Relaxed point defects in BiOBr (P4/nmm)

Each is one defect in a periodic cell, named by the atoms that it adds and removes. Nearby atoms may have rearranged, and its site needn't be the most stable one. Unless it was free, the lattice is the bulk crystal's, which may come from another functional.

Bi in place of one Br atom (Bi17Br15O16, charge +4), relaxed in r2SCAN+rVV10:
48
Lattice="-7.8382 -7.8382 0 7.8382 -7.8382 0 0 -7.8382 8.1608" pbc="T T T"
O -2.929 -12.713 0.042
O -4.875 -10.762 0.043
O -1.002 -10.783 0.037
O 2.964 -10.791 0.041
O -2.951 -8.839 0.032
O 0.978 -8.814 0.021
O 4.91 -8.841 0.042
O -0.971 -6.858 0.021
O 2.939 -6.858 0.027
O -2.95 -4.877 0.03
O 0.978 -4.902 0.021
O -1.002 -2.932 0.037
Bi 0.975 -14.696 0.867
Bi -2.867 -6.857 1.246
Bi 0.982 -3.007 1.25
Bi -2.936 -10.771 1.253
Bi 4.902 -10.784 1.252
Bi 0.982 -10.709 1.25
Bi 0.982 -6.859 1.326
Bi 4.835 -6.857 1.253
Br -4.9 -12.733 2.825
Br -0.992 -8.826 2.822
Br 2.937 -8.824 2.824
Br -0.989 -4.898 2.822
Br 2.872 -12.798 3.046
Br -0.878 -16.543 3.062
Br -0.856 -12.867 3.066
Br -4.983 -8.739 3.054
Bi 1.038 -14.692 3.993
Br 0.983 -18.593 5.398
Br -2.923 -14.697 5.397
Br 4.867 -14.697 5.398
Br -2.931 -10.768 5.373
Br 0.983 -10.803 5.396
Br 4.905 -10.785 5.376
Br 0.98 -6.858 5.379
Bi -1.001 -20.551 6.826
Bi -4.885 -16.668 6.823
Bi -4.884 -12.724 6.822
Bi -1.001 -8.842 6.826
Bi -1.04 -16.713 6.99
Bi 2.997 -16.716 7.002
Bi -1.039 -12.679 6.99
Bi 2.997 -12.676 7.003
O 0.975 -20.541 8.089
O -4.867 -14.696 8.093
O 6.824 -14.696 8.093
O 0.974 -8.851 8.09

Bi in place of one Br atom (Bi17Br15O16, charge -2), relaxed in r2SCAN+rVV10:
48
Lattice="-7.8382 -7.8382 0 7.8382 -7.8382 0 0 -7.8382 8.1608" pbc="T T T"
O -0.948 -14.697 0.044
O -2.888 -12.773 0.024
O 0.982 -12.757 0.035
O -0.946 -10.826 0.031
O 2.915 -10.822 0.033
O -4.922 -10.727 0.034
O -6.856 -8.798 0.033
O -2.979 -8.796 0.024
O 0.975 -8.824 0.014
O 4.944 -8.78 0.021
O -4.902 -6.859 0.037
O -0.982 -6.858 0.01
O 2.941 -6.857 0.016
O -2.982 -4.919 0.027
O 0.975 -4.892 0.008
O -0.947 -2.886 0.031
Bi -2.938 -10.782 1.181
Bi 0.985 -10.776 1.236
Bi 4.904 -10.774 1.181
Bi -2.928 -6.858 1.233
Bi 4.902 -6.856 1.233
Bi 0.986 -2.941 1.233
Bi 0.991 -14.697 1.282
Bi 0.985 -6.856 1.264
Br -1.022 -16.701 2.829
Br -4.917 -12.75 2.807
Br -1.023 -12.689 2.826
Br 2.983 -12.71 2.818
Br -4.859 -8.845 2.817
Br -0.963 -8.797 2.805
Br 2.92 -8.807 2.807
Br -0.966 -4.915 2.807
Bi 0.976 -14.701 5.017
Br 0.987 -18.639 5.369
Br -2.957 -14.695 5.369
Br 4.929 -14.697 5.361
Br -2.937 -10.778 5.366
Br 0.988 -10.751 5.361
Br 4.907 -10.772 5.363
Br 0.99 -6.859 5.379
Bi -0.869 -16.545 6.786
Bi 2.812 -16.536 6.774
Bi -0.867 -12.855 6.778
Bi 2.805 -12.869 6.76
Bi -0.996 -20.563 6.964
Bi -4.882 -16.676 6.965
Bi -4.882 -12.718 6.966
Bi -0.995 -8.83 6.964

Bi in place of one Br atom (Bi17Br15O16, charge +3, atomic moments summing to 0.7 μB), loosely relaxed in r2SCAN+rVV10:
48
Lattice="-7.8382 -7.8382 0 7.8382 -7.8382 0 0 -7.8382 8.1608" pbc="T T T"
O -2.93 -12.717 0.035
O -4.873 -10.767 0.04
O -0.998 -10.784 0.035
O 2.966 -10.786 0.04
O -2.948 -8.841 0.035
O 0.979 -8.817 0.024
O 4.908 -8.836 0.036
O -0.975 -6.858 0.028
O 2.941 -6.858 0.027
O -2.947 -4.875 0.037
O 0.978 -4.898 0.024
O -0.997 -2.931 0.037
Bi 0.983 -14.696 0.93
Bi 0.985 -10.734 1.25
Bi -2.892 -6.858 1.25
Bi -2.935 -10.773 1.259
Bi 4.903 -10.78 1.26
Bi 0.982 -6.858 1.323
Bi 4.859 -6.857 1.251
Bi 0.985 -2.982 1.251
Br -4.904 -12.743 2.821
Br -0.982 -8.822 2.822
Br 2.937 -8.818 2.821
Br -0.983 -4.898 2.823
Br -0.914 -16.575 3.025
Br -0.918 -12.813 3.024
Br 2.885 -12.778 2.998
Br -4.951 -8.78 2.998
Bi 0.998 -14.696 4.057
Br 0.985 -18.594 5.391
Br -2.919 -14.696 5.398
Br 4.877 -14.697 5.387
Br -2.934 -10.775 5.392
Br 0.985 -10.8 5.391
Br 4.905 -10.778 5.391
Br 0.985 -6.859 5.371
Bi -0.998 -20.558 6.841
Bi -4.884 -16.67 6.838
Bi -4.883 -12.722 6.838
Bi -0.998 -8.835 6.841
Bi -1.026 -16.701 6.989
Bi 2.984 -16.701 6.994
Bi -1.026 -12.69 6.989
Bi 2.983 -12.692 6.994
O 0.978 -20.531 8.088
O -4.849 -14.696 8.087
O 6.821 -14.696 8.096
O 0.977 -8.861 8.089

Bi in place of one Br atom (Bi17Br15O16, charge +1, atomic moments summing to 0.7 μB), relaxed in r2SCAN+rVV10:
48
Lattice="-7.8382 -7.8382 0 7.8382 -7.8382 0 0 -7.8382 8.1608" pbc="T T T"
O -0.982 -14.696 0.004
O -0.961 -10.793 0.001
O 2.954 -10.787 0.027
O -2.951 -8.819 0.01
O 0.979 -8.815 0.02
O 4.917 -8.808 0.026
O -0.976 -6.855 0.021
O 2.931 -6.852 0.012
O -2.946 -4.879 0.025
O 0.978 -4.905 0.007
O -0.971 -2.919 0.025
Bi 1.008 -14.675 1.161
Bi 4.875 -10.804 1.237
Bi 4.876 -6.846 1.237
Bi 0.996 -2.97 1.237
Bi -2.914 -10.76 1.258
Bi 0.98 -10.766 1.255
Bi -2.923 -6.866 1.256
Bi 0.987 -6.852 1.296
Br -4.908 -12.744 2.793
Br -1.049 -12.685 2.785
Br 2.971 -12.707 2.812
Br -4.843 -8.88 2.762
Br -0.983 -8.821 2.803
Br 2.943 -8.805 2.812
Br -0.973 -4.898 2.816
Br -0.888 -16.541 3.12
Bi 0.878 -14.828 4.545
Br 1.016 -18.635 5.379
Br -2.96 -14.678 5.395
Br 4.85 -14.716 5.35
Br -2.936 -10.779 5.394
Br 0.97 -10.827 5.352
Br 4.882 -10.798 5.398
Br 0.987 -6.863 5.372
Bi -0.968 -20.574 6.899
Bi -4.897 -16.644 6.902
Bi -0.967 -16.637 6.946
Bi 2.928 -16.649 6.934
Bi -4.889 -12.723 6.889
Bi -0.986 -12.741 6.935
Bi -0.99 -8.826 6.916
Bi 2.978 -12.694 6.957
O 0.984 -20.558 8.144
O -4.868 -14.69 8.139
O 4.887 -12.746 8.147
O 2.938 -10.796 8.158
O 0.979 -8.834 8.158

Bi in place of one Br atom (Bi17Br15O16, charge -1, atomic moments summing to 0.7 μB), loosely relaxed in r2SCAN+rVV10:
48
Lattice="-7.8382 -7.8382 0 7.8382 -7.8382 0 0 -7.8382 8.1608" pbc="T T T"
O -0.959 -14.704 0.025
O -2.883 -12.764 0.027
O 0.989 -12.741 0.018
O -0.957 -10.839 0.037
O -4.914 -10.731 0.033
O -6.86 -8.812 0.017
O -2.992 -8.805 0.032
O 0.989 -8.812 0.003
O -4.898 -6.854 0.013
O 2.945 -6.873 0.022
O -0.986 -6.847 0.019
O -2.961 -4.909 0.008
O 0.965 -4.9 0.013
O -0.957 -2.916 0.009
Bi 0.988 -14.695 1.235
Bi -2.939 -10.775 1.189
Bi 0.942 -10.767 1.235
Bi 4.914 -10.787 1.241
Bi -2.94 -6.893 1.24
Bi 4.909 -6.817 1.241
Bi 1.02 -2.945 1.24
Bi 0.992 -6.864 1.285
Br -1.029 -16.702 2.798
Br -4.911 -12.744 2.823
Br 2.973 -12.697 2.783
Br -4.886 -8.826 2.842
Br -0.972 -8.81 2.822
Br 2.929 -8.816 2.809
Br -0.979 -4.903 2.81
Br -0.991 -12.729 2.876
Bi 0.974 -14.69 4.938
Br 0.968 -18.63 5.348
Br 4.923 -14.676 5.343
Br -2.954 -14.701 5.358
Br -2.935 -10.774 5.376
Br 0.995 -10.755 5.358
Br 4.903 -10.769 5.363
Br 0.989 -6.861 5.366
Bi -0.843 -16.504 6.756
Bi 2.793 -12.887 6.756
Bi -1.013 -20.546 6.944
Bi -4.866 -16.692 6.949
Bi 2.946 -16.654 6.934
Bi -0.957 -12.768 6.919
Bi -4.906 -12.748 6.941
Bi -0.966 -8.808 6.941
O 2.932 -18.611 8.159
O 4.905 -16.636 8.154

One O vacancy (Bi36Br36O35, charge +2), relaxed in r2SCAN+rVV10:
107
Lattice="0 11.7572 -8.1608 11.7572 0 -8.1608 -11.7572 0 -8.1608" pbc="T T T"
Br -0.957 10.813 -21.669
Br 2.939 10.807 -21.745
Br -2.95 8.83 -19.106
Br 0.973 8.818 -19.119
Bi -0.978 2.923 -17.557
Bi -4.898 6.849 -17.564
Bi -0.982 6.867 -17.564
Bi 2.939 6.948 -17.578
Bi -4.901 10.793 -17.557
Bi -0.976 10.771 -17.574
Bi 2.939 10.79 -17.573
Bi 6.854 10.772 -17.574
O 2.939 4.934 -16.375
O -1.015 0.979 -16.269
O 1.048 2.87 -16.321
O -4.892 4.905 -16.322
O -0.96 4.879 -16.322
O -2.94 6.858 -16.322
O 0.983 6.863 -16.329
O 4.895 6.863 -16.329
O -4.919 8.837 -16.323
O -0.987 8.811 -16.323
O 2.939 8.831 -16.317
O 6.865 8.811 -16.322
O -10.709 10.845 -16.322
O -6.928 10.845 -16.322
O -2.935 10.78 -16.316
O 0.977 10.775 -16.323
O 4.9 10.775 -16.322
O 8.813 10.781 -16.315
Bi -2.948 4.9 -15.081
Bi 0.996 4.897 -15.087
Bi 4.883 4.898 -15.087
Bi -6.874 8.818 -15.088
Bi -2.931 8.816 -15.081
Bi 0.974 8.822 -15.07
Bi 4.905 8.822 -15.07
Bi 8.809 8.816 -15.081
Bi 0.767 0.98 -14.937
Br 2.939 2.908 -13.584
Br 2.939 6.841 -13.553
Br -8.819 6.875 -13.553
Br -4.9 2.944 -13.526
Br -0.957 2.902 -13.508
Br 6.834 2.902 -13.508
Br -0.969 6.848 -13.538
Br 6.845 6.848 -13.538
Br -4.911 6.869 -13.538
Br 10.788 6.867 -13.539
Br -4.923 10.814 -13.508
Br -0.979 10.771 -13.526
Br 2.938 10.776 -13.532
Br 6.857 10.771 -13.526
Br 0.979 0.98 -10.952
Br 4.9 0.98 -10.951
Br -10.741 4.875 -10.976
Br -6.895 4.875 -10.976
Br 0.974 4.898 -10.958
Br 4.905 4.898 -10.958
Br -6.852 8.818 -10.958
Br 1.016 8.841 -10.976
Br 4.862 8.84 -10.976
Br -6.89 0.98 -10.897
Br -2.957 0.98 -10.931
Br -2.951 4.886 -10.946
Br 8.828 4.886 -10.946
Br -2.929 8.83 -10.945
Bi -8.818 3.152 -9.546
Bi 2.938 10.564 -9.547
Bi -4.901 2.923 -9.396
Bi -0.977 2.945 -9.414
Bi 2.939 2.926 -9.413
Bi 6.854 2.944 -9.413
Bi -0.982 6.849 -9.403
Bi 2.939 6.768 -9.417
Bi -4.898 6.867 -9.403
Bi -0.979 10.793 -9.396
O -0.967 0.979 -8.167
O 2.939 0.979 -8.162
O 6.846 0.98 -8.166
O -6.929 2.87 -8.161
O -2.935 2.936 -8.155
O 0.977 2.941 -8.162
O 4.9 2.941 -8.161
O 8.813 2.936 -8.154
O -4.919 4.879 -8.162
O -0.987 4.905 -8.162
O 2.939 4.885 -8.157
O -2.94 6.858 -8.162
O 0.982 6.853 -8.169
O 4.895 6.853 -8.168
O -0.96 8.837 -8.162
O 2.939 8.782 -8.215
O -4.864 0.979 -8.108
Bi -2.85 0.979 -6.906
Bi 0.992 0.979 -6.911
Bi 4.886 0.979 -6.91
Bi 8.728 0.979 -6.906
Bi -2.931 4.9 -6.921
Bi 0.974 4.894 -6.91
Bi 4.905 4.894 -6.909
Bi 0.996 8.819 -6.927
Bi -6.646 0.979 -6.776
Br -0.98 2.944 -5.366
Br 2.938 2.94 -5.372
Br -2.922 0.98 -2.77
Br 1.01 0.98 -2.737
